Relaxed structures: P63/mmc C(0001) on P63/mmc MoTe2(0001)

19 cells of C(0001) on 9 of MoTe2(0001), with [7-810] along [11-20]; the film is strained by −0.6% and −0.6% in the plane and +0.3% along its normal. The learned potential PET-MAD placed the film on the substrate, for up to three pairs of terminations. DFT then relaxed up to 6 Å on each side of the interface, with the rest of the substrate held and the rest of the film rigid, and the same atoms of each slab alone.

The strained slab of P63/mmc C(0001) alone (C152), relaxed in r2SCAN+rVV10:
152
Lattice="10.6375 0 0 -5.3187 9.2123 0 0 0 24" pbc="T T F"
C 9.441 0.268 6.941
C 0.206 0.431 6.943
C 3.002 0.755 6.941
C 4.404 0.916 6.94
C 7.202 1.24 6.941
C 8.603 1.399 6.939
C 0.764 1.725 6.942
C 2.166 1.886 6.94
C 4.963 2.21 6.945
C 6.365 2.37 6.941
C -1.476 2.693 6.943
C -0.075 2.855 6.94
C 2.724 3.18 6.94
C 4.126 3.34 6.941
C 6.922 3.664 6.939
C 8.323 3.824 6.944
C 0.484 4.149 6.941
C 1.886 4.31 6.944
C 4.683 4.635 6.941
C 6.086 4.794 6.941
C -1.756 5.119 6.939
C -0.354 5.28 6.941
C 2.444 5.604 6.942
C 3.845 5.763 6.942
C 6.644 6.088 6.944
C -2.593 6.248 6.94
C 0.206 6.573 6.942
C 1.607 6.735 6.938
C 4.403 7.057 6.941
C 5.806 7.218 6.941
C -2.035 7.541 6.942
C -0.633 7.702 6.943
C 2.165 8.028 6.942
C 3.565 8.187 6.942
C -4.275 8.514 6.94
C -2.873 8.673 6.941
C -0.076 8.997 6.94
C 1.327 9.158 6.944
C 8.097 0.176 10.334
C 9.499 0.337 10.334
C 1.66 0.66 10.334
C 3.062 0.822 10.335
C 5.858 1.145 10.334
C 7.259 1.306 10.334
C -0.58 1.63 10.333
C 0.821 1.79 10.334
C 3.618 2.116 10.335
C 5.019 2.276 10.334
C 7.818 2.6 10.334
C -1.418 2.76 10.334
C 1.379 3.084 10.334
C 2.78 3.247 10.334
C 5.578 3.57 10.333
C 6.98 3.732 10.334
C -0.86 4.054 10.334
C 0.541 4.215 10.334
C 3.341 4.539 10.334
C 4.741 4.701 10.334
C 7.537 5.025 10.334
C -1.699 5.185 10.335
C 1.1 5.509 10.334
C 2.501 5.67 10.333
C 5.297 5.995 10.334
C 6.699 6.155 10.334
C -1.14 6.478 10.334
C 0.261 6.64 10.334
C 3.059 6.964 10.334
C 4.459 7.126 10.334
C -3.379 7.448 10.334
C -1.977 7.609 10.334
C 0.819 7.933 10.334
C 2.22 8.095 10.334
C 5.019 8.419 10.334
C -4.217 8.58 10.334
C -1.419 8.902 10.334
C -0.019 9.064 10.334
C 9.492 0.312 13.734
C 0.254 0.473 13.734
C 3.053 0.797 13.734
C 4.453 0.958 13.734
C 7.252 1.281 13.734
C 8.652 1.443 13.734
C 0.814 1.766 13.734
C 2.213 1.928 13.734
C 5.013 2.251 13.734
C 6.412 2.413 13.734
C -1.426 2.736 13.734
C -0.026 2.898 13.734
C 2.773 3.221 13.734
C 4.173 3.382 13.734
C 6.972 3.706 13.734
C 8.372 3.867 13.734
C 0.534 4.191 13.734
C 1.933 4.352 13.734
C 4.733 4.675 13.734
C 6.132 4.837 13.734
C -1.706 5.16 13.734
C -0.306 5.322 13.734
C 2.493 5.645 13.734
C 3.893 5.807 13.734
C 6.692 6.13 13.734
C -2.545 6.292 13.734
C 0.254 6.615 13.734
C 1.654 6.776 13.734
C 4.453 7.1 13.734
C 5.853 7.261 13.734
C -1.986 7.585 13.734
C -0.586 7.746 13.734
C 2.213 8.069 13.734
C 3.613 8.231 13.734
C -4.225 8.554 13.734
C -2.825 8.716 13.734
C -0.026 9.039 13.734
C 1.374 9.201 13.734
C 8.088 0.113 17.247
C 9.487 0.274 17.247
C 1.649 0.597 17.247
C 3.049 0.759 17.247
C 5.848 1.082 17.247
C 7.248 1.244 17.247
C -0.591 1.567 17.247
C 0.809 1.729 17.247
C 3.608 2.052 17.247
C 5.008 2.214 17.247
C 7.807 2.537 17.247
C -1.43 2.699 17.247
C 1.369 3.022 17.247
C 2.769 3.183 17.247
C 5.568 3.507 17.247
C 6.968 3.668 17.247
C -0.87 3.991 17.247
C 0.529 4.153 17.247
C 3.329 4.476 17.247
C 4.728 4.638 17.247
C 7.528 4.961 17.247
C -1.71 5.123 17.247
C 1.089 5.446 17.247
C 2.489 5.608 17.247
C 5.288 5.931 17.247
C 6.688 6.092 17.247
C -1.15 6.416 17.247
C 0.249 6.577 17.247
C 3.049 6.901 17.247
C 4.448 7.062 17.247
C -3.39 7.385 17.247
C -1.99 7.547 17.247
C 0.809 7.87 17.247
C 2.209 8.032 17.247
C 5.008 8.355 17.247
C -4.23 8.517 17.247
C -1.43 8.84 17.247
C -0.031 9.002 17.247
